Relaxed surfaces of Pt5TiSiRh2Be (I4mm)

Miller indices refer to the conventional cell with roughly a = 3.9 Å, c = 18.9 Å. A slab's termination, or an adsorbate's site, needn't be the most stable one. Unless it was free, the lattice is the bulk crystal's, which may come from another functional.

A (001) slab (4 Be, 20 Pt, 8 Rh, 4 Si and 4 Ti atoms), relaxed in r2SCAN with the first 20 atoms held:
40
Lattice="5.5315 0 0 0 5.5315 0 0 0 33.5802" pbc="T T F"
Pt 1.383 1.383 12.674
Pt 4.149 1.383 12.674
Pt 1.383 4.149 12.674
Pt 4.149 4.149 12.674
Si 0 0 14.195
Si 2.766 2.766 14.195
Rh 1.383 1.383 15.503
Rh 4.149 1.383 15.503
Rh 1.383 4.149 15.503
Rh 4.149 4.149 15.503
Be 2.766 0 16.79
Be 0 2.766 16.79
Pt 1.383 1.383 18.203
Pt 4.149 1.383 18.203
Pt 1.383 4.149 18.203
Pt 4.149 4.149 18.203
Ti 0 0 20.093
Ti 2.766 2.766 20.093
Pt 2.766 0 20.151
Pt 0 2.766 20.151
Be 0 0 7.84
Pt 1.417 1.417 8.783
Pt 4.114 1.417 8.783
Pt 1.417 4.114 8.783
Pt 4.114 4.114 8.783
Ti 2.766 0 10.648
Ti 0 2.766 10.648
Pt 0 0 10.673
Pt 2.766 2.766 10.738
Pt 1.383 1.383 22.111
Pt 4.149 1.383 22.111
Pt 1.383 4.149 22.111
Pt 4.149 4.149 22.111
Si 2.766 0 23.632
Si 0 2.766 23.632
Rh 1.325 1.325 24.938
Rh 4.207 1.325 24.938
Rh 1.325 4.207 24.938
Rh 4.207 4.207 24.938
Be 2.766 2.766 25.713

A (001) slab (2 Be, 10 Pt, 4 Rh, 2 Si and 2 Ti atoms), relaxed in r2SCAN with the first 8 atoms held:
20
Lattice="3.9114 0 0 0 3.9114 0 0 0 32.167" pbc="T T F"
Si 1.956 1.956 12.782
Rh 1.956 0 14.09
Rh 0 1.956 14.09
Be 0 0 15.377
Pt 1.956 0 16.79
Pt 0 1.956 16.79
Pt 0 0 18.738
Ti 1.956 1.956 18.68
Pt 1.956 0 7.436
Pt 0 1.956 7.436
Ti 0 0 9.243
Pt 1.956 1.956 9.275
Pt 1.956 0 11.264
Pt 0 1.956 11.264
Pt 1.956 0 20.693
Pt 0 1.956 20.693
Si 0 0 22.255
Rh 1.956 0 23.561
Rh 0 1.956 23.561
Be 1.956 1.956 24.572

A (116) slab (5 Be, 25 Pt, 10 Rh, 5 Si and 5 Ti atoms), relaxed in r2SCAN with the first 10 atoms held:
50
Lattice="5.5315 0 0 0 12.5683 0 0 0 23.5139" pbc="T T F"
Pt 1.383 2.89 11.505
Pt 4.149 2.89 11.505
Be 2.766 0.916 11.61
Ti 2.766 5.223 11.714
Pt 0 5.267 11.752
Rh 1.383 11.604 11.799
Rh 4.149 11.604 11.799
Pt 1.383 7.653 12.009
Pt 4.149 7.653 12.009
Si 2.766 9.709 11.975
Pt 1.35 6.565 7.394
Pt 4.182 6.565 7.394
Rh 1.309 2.618 7.602
Rh 4.223 2.618 7.602
Be 2.766 4.515 7.598
Pt 0 8.892 7.552
Si 2.766 0.732 7.784
Ti 2.766 8.899 7.77
Pt 1.381 11.282 7.88
Pt 4.15 11.282 7.88
Pt 1.368 4.638 9.419
Pt 4.164 4.638 9.419
Be 0 2.709 9.539
Ti 0 7.038 9.562
Rh 1.393 0.877 9.703
Rh 4.138 0.877 9.703
Pt 2.766 7.021 9.689
Si 0 11.553 9.874
Pt 1.378 9.457 9.964
Pt 4.154 9.457 9.964
Pt 1.378 1.094 13.537
Pt 4.153 1.094 13.537
Be 0 11.657 13.698
Pt 2.766 3.499 13.822
Ti 0 3.419 13.89
Rh 1.382 9.778 13.899
Rh 4.15 9.778 13.899
Pt 1.378 5.879 14.082
Pt 4.153 5.879 14.082
Si 0 7.901 14.073
Pt 1.367 11.868 15.609
Pt 4.165 11.868 15.609
Ti 2.766 1.593 15.718
Be 2.766 9.853 15.701
Pt 0 1.678 15.935
Rh 1.336 7.949 16.011
Rh 4.196 7.949 16.011
Pt 1.344 3.988 16.14
Pt 4.188 3.988 16.14
Si 2.766 6.047 16.08

A (114) slab (5 Be, 25 Pt, 10 Rh, 5 Si and 5 Ti atoms), relaxed in r2SCAN with the first 19 atoms held:
50
Lattice="5.5315 0 0 2.7658 10.9414 0 0 0 26.1527" pbc="T T F"
Pt 4.149 6.345 11.235
Pt 6.914 6.345 11.235
Ti 2.766 3.902 11.406
Pt 5.532 3.952 11.436
Pt 1.383 1.572 11.644
Pt 4.149 1.572 11.644
Be 5.532 10.595 12.123
Rh 4.149 8.785 12.665
Rh 6.914 8.785 12.665
Si 5.532 6.958 13.197
Pt 1.383 4.946 13.621
Pt 4.149 4.946 13.621
Ti 5.532 2.504 13.793
Pt 2.766 2.554 13.822
Pt 1.383 0.174 14.03
Pt 4.149 0.174 14.03
Be 2.766 9.197 14.509
Rh 4.149 7.387 15.051
Rh 6.914 7.387 15.051
Be 2.766 2.022 7.8
Rh 1.29 0.428 7.869
Rh 4.241 0.428 7.869
Si 5.532 9.621 8.414
Pt 4.139 7.707 8.856
Pt 6.924 7.707 8.856
Pt 2.766 5.288 9.061
Pt 1.365 2.989 9.211
Pt 4.167 2.989 9.211
Ti 5.532 5.364 9.18
Be 5.532 1.055 9.725
Rh 4.16 10.198 10.267
Rh 6.903 10.198 10.267
Si 2.766 8.382 10.776
Si 2.766 5.592 15.633
Pt 1.387 3.612 15.998
Pt 4.144 3.612 15.998
Pt 5.532 1.235 16.172
Ti 2.766 1.171 16.272
Pt 4.157 9.76 16.338
Pt 6.906 9.76 16.338
Be 5.532 7.762 16.9
Rh 4.109 6.004 17.544
Rh 6.954 6.004 17.544
Si 5.532 4.145 17.933
Pt 1.416 2.145 18.375
Pt 4.115 2.145 18.375
Ti 2.766 10.716 18.378
Pt 5.532 10.799 18.608
Pt 4.132 8.457 18.654
Pt 6.931 8.457 18.654

A (118) slab (6 Be, 30 Pt, 12 Rh, 6 Si and 6 Ti atoms), relaxed in r2SCAN with the first 25 atoms held:
60
Lattice="5.5315 0 0 2.7658 14.5433 0 0 0 25.2942" pbc="T T F"
Rh 4.149 12.395 10.682
Rh 6.914 12.395 10.682
Be 5.532 14.283 10.763
Pt 1.383 1.709 10.941
Pt 4.149 1.709 10.941
Ti 2.766 3.988 11.481
Pt 5.532 4.025 11.525
Pt 1.383 6.351 12.12
Pt 4.149 6.351 12.12
Si 2.766 8.391 12.38
Rh 4.149 10.291 12.477
Rh 6.914 10.291 12.477
Be 2.766 12.179 12.558
Pt 4.149 14.148 12.736
Pt 6.914 14.148 12.736
Pt 2.766 1.921 13.32
Ti 5.532 1.884 13.276
Pt 1.383 4.247 13.915
Pt 4.149 4.247 13.915
Si 5.532 6.287 14.175
Rh 4.149 8.187 14.272
Rh 6.914 8.187 14.272
Be 5.532 10.075 14.354
Pt 4.149 12.044 14.531
Pt 6.914 12.044 14.531
Pt 1.376 6.089 7.432
Pt 4.155 6.089 7.432
Pt 5.532 8.292 7.88
Ti 2.766 8.293 8.143
Pt 4.148 10.57 8.551
Pt 6.915 10.57 8.551
Si 2.766 12.584 8.775
Rh 4.223 14.463 8.869
Rh 6.84 14.463 8.869
Be 5.532 1.795 9.083
Pt 1.4 3.782 9.149
Pt 4.132 3.782 9.149
Ti 5.532 6.085 9.616
Pt 2.766 6.074 9.725
Pt 4.156 8.445 10.367
Pt 6.907 8.445 10.367
Si 5.532 10.508 10.567
Pt 2.766 14.39 15.119
Ti 5.532 14.294 15.158
Pt 1.394 2.163 15.685
Pt 4.137 2.163 15.685
Si 2.766 4.231 15.998
Rh 1.399 6.13 16.11
Rh 4.133 6.13 16.11
Be 2.766 8.041 16.102
Pt 4.17 9.966 16.3
Pt 6.893 9.966 16.3
Ti 2.766 12.23 16.749
Pt 5.532 12.261 16.969
Pt 4.195 14.514 17.479
Pt 6.868 14.514 17.479
Be 5.532 5.377 17.621
Si 5.532 1.931 17.694
Rh 1.46 3.766 17.908
Rh 4.072 3.766 17.908

A (112) slab (4 Be, 20 Pt, 8 Rh, 4 Si and 4 Ti atoms), relaxed in r2SCAN with the first 17 atoms held:
40
Lattice="5.5315 0 0 0 9.8369 0 0 0 25.1167" pbc="T T F"
Be 0 5.058 10.734
Pt 1.383 0.719 10.904
Pt 4.149 0.719 10.904
Rh 1.383 3.434 11.699
Rh 4.149 3.434 11.699
Ti 2.766 8.228 11.663
Pt 0 8.284 11.679
Pt 1.383 6.026 12.458
Pt 4.149 6.026 12.458
Si 0 1.79 12.658
Be 2.766 4.281 13.388
Pt 1.383 9.779 13.558
Pt 4.149 9.779 13.558
Ti 0 7.451 14.317
Pt 2.766 7.506 14.333
Rh 1.383 2.656 14.353
Rh 4.149 2.656 14.353
Si 0 3.111 7.5
Pt 1.404 1.412 8.282
Pt 4.127 1.412 8.282
Be 2.766 5.825 8.384
Rh 1.368 4.211 8.97
Rh 4.163 4.211 8.97
Pt 2.766 8.979 9.043
Ti 0 9.082 9.154
Pt 1.36 6.812 9.792
Pt 4.172 6.812 9.792
Si 2.766 2.587 9.949
Pt 1.381 5.245 15.034
Pt 4.151 5.245 15.034
Si 2.766 0.948 15.34
Be 0 3.496 15.973
Pt 1.345 8.933 16.24
Pt 4.186 8.933 16.24
Ti 2.766 6.633 16.813
Rh 1.32 1.843 16.925
Rh 4.212 1.843 16.925
Pt 0 6.733 16.968
Pt 1.404 4.453 17.581
Pt 4.127 4.453 17.581

A (105) slab (8 Be, 40 Pt, 16 Rh, 8 Si and 8 Ti atoms), relaxed in r2SCAN with the first 32 atoms held:
80
Lattice="7.8228 0 0 -1.9557 13.5917 0 0 0 25.6635" pbc="T T F"
Rh 1.956 12.7 10.84
Rh 5.867 12.7 10.84
Si 1.956 10.385 11.258
Si 5.867 10.385 11.258
Pt 1.956 2.391 11.425
Pt 5.867 2.391 11.425
Pt 1.956 5.151 11.468
Pt 5.867 5.151 11.468
Pt 1.956 7.921 11.522
Pt 5.867 7.921 11.522
Be 1.956 0.003 11.767
Be 5.867 0.003 11.767
Rh 0 11.293 12.199
Rh 3.911 11.293 12.199
Pt 0 0.984 12.783
Pt 3.911 0.984 12.783
Ti 0 3.704 12.785
Ti 3.911 3.704 12.785
Pt 0 6.514 12.88
Pt 3.911 6.514 12.88
Rh 1.956 9.886 13.557
Rh 5.867 9.886 13.557
Si 1.956 7.571 13.975
Si 5.867 7.571 13.975
Pt 0 13.169 14.142
Pt 3.911 13.169 14.142
Pt 1.956 2.337 14.185
Pt 5.867 2.337 14.185
Pt 1.956 5.107 14.238
Pt 5.867 5.107 14.238
Be 0 10.78 14.483
Be 3.911 10.78 14.483
Pt -0.001 6.755 7.498
Pt 0 12.084 7.633
Ti 0 9.447 7.776
Rh 0.025 1.876 8.033
Rh 3.89 1.888 8.054
Si 1.921 13.183 8.529
Si 5.901 13.177 8.528
Pt 1.959 5.263 8.711
Pt 5.868 5.264 8.716
Pt 2.028 7.949 8.692
Pt 5.788 7.943 8.691
Pt 2.024 10.72 8.837
Pt 5.797 10.719 8.837
Be 1.955 2.823 9.09
Be 5.871 2.759 9.078
Rh 5.868 0.456 9.404
Rh 1.955 0.571 9.505
Pt -0.006 3.746 10.018
Pt 3.92 3.785 10.017
Ti 0.006 6.527 10.005
Ti 3.91 6.528 10.065
Pt -0.001 9.305 10.249
Pt 3.912 9.311 10.158
Rh -0.004 8.481 14.899
Rh 3.914 8.474 14.908
Pt 1.956 11.8 15.39
Ti -0.002 0.904 15.531
Pt 5.867 11.77 15.536
Ti 3.913 0.914 15.596
Pt -0.007 3.71 15.637
Pt 3.916 3.75 15.626
Rh 1.951 7.01 16.247
Rh 5.867 7.138 16.322
Si 5.867 4.796 16.748
Si 1.952 4.712 16.762
Pt -0.045 10.382 16.794
Pt 3.957 10.387 16.792
Pt 1.962 2.232 16.949
Pt 5.853 2.25 16.95
Pt -0.071 13.149 16.948
Pt 3.996 13.165 16.951
Be 0.054 7.952 17.101
Be 3.856 7.95 17.109
Rh 0.011 5.687 17.703
Rh 3.896 5.684 17.704
Ti 1.957 11.61 17.843
Pt 1.957 9.011 18.045
Pt 3.915 0.746 18.136

A (100) slab (6 Be, 30 Pt, 12 Rh, 6 Si and 6 Ti atoms), relaxed in r2SCAN:
60
Lattice="3.9114 0 0 0 18.8802 0 0 0 24.4785" pbc="T T F"
Pt 0 1.83 7.347
Rh 0 4.603 7.256
Si 1.956 12.957 7.31
Rh 0 14.378 7.254
Be 1.956 6.041 7.431
Pt 1.956 9.416 7.414
Pt 0 11.507 7.392
Pt 0 17.031 7.398
Pt 0 7.384 7.462
Ti 1.956 18.866 7.584
Ti 0 9.417 9.166
Pt 1.956 1.976 9.334
Si 0 3.48 9.266
Rh 1.956 4.776 9.26
Pt 1.956 7.475 9.346
Pt 1.956 11.42 9.315
Rh 1.956 14.23 9.254
Be 0 15.508 9.289
Pt 0 0.009 9.365
Pt 1.956 16.93 9.372
Rh 0 4.785 11.238
Be 1.956 6.055 11.243
Pt 0 7.493 11.245
Pt 0 11.429 11.246
Si 1.956 12.96 11.238
Pt 0 1.987 11.293
Pt 1.956 9.454 11.262
Rh 0 14.256 11.25
Pt 0 16.936 11.304
Ti 1.956 18.844 11.336
Ti 0 9.404 13.143
Pt 0 0.014 13.217
Pt 1.956 1.989 13.232
Si 0 3.52 13.24
Rh 1.956 4.816 13.228
Pt 1.956 7.496 13.175
Pt 1.956 11.427 13.186
Rh 1.956 14.225 13.24
Be 0 15.496 13.235
Pt 1.956 16.934 13.234
Pt 0 7.49 15.107
Pt 1.956 9.449 15.114
Pt 0 11.416 15.144
Pt 0 16.915 15.133
Pt 0 1.98 15.163
Rh 0 4.79 15.224
Be 1.956 6.068 15.189
Si 1.956 12.92 15.212
Rh 0 14.216 15.218
Ti 1.956 18.858 15.313
Ti 0 9.425 16.894
Be 0 15.481 17.048
Pt 1.956 16.825 17.017
Pt 1.956 2.067 17.086
Pt 1.956 7.591 17.08
Pt 1.956 11.27 17.132
Pt 0 18.856 17.065
Si 0 3.517 17.168
Rh 1.956 4.938 17.225
Rh 1.956 14.044 17.222
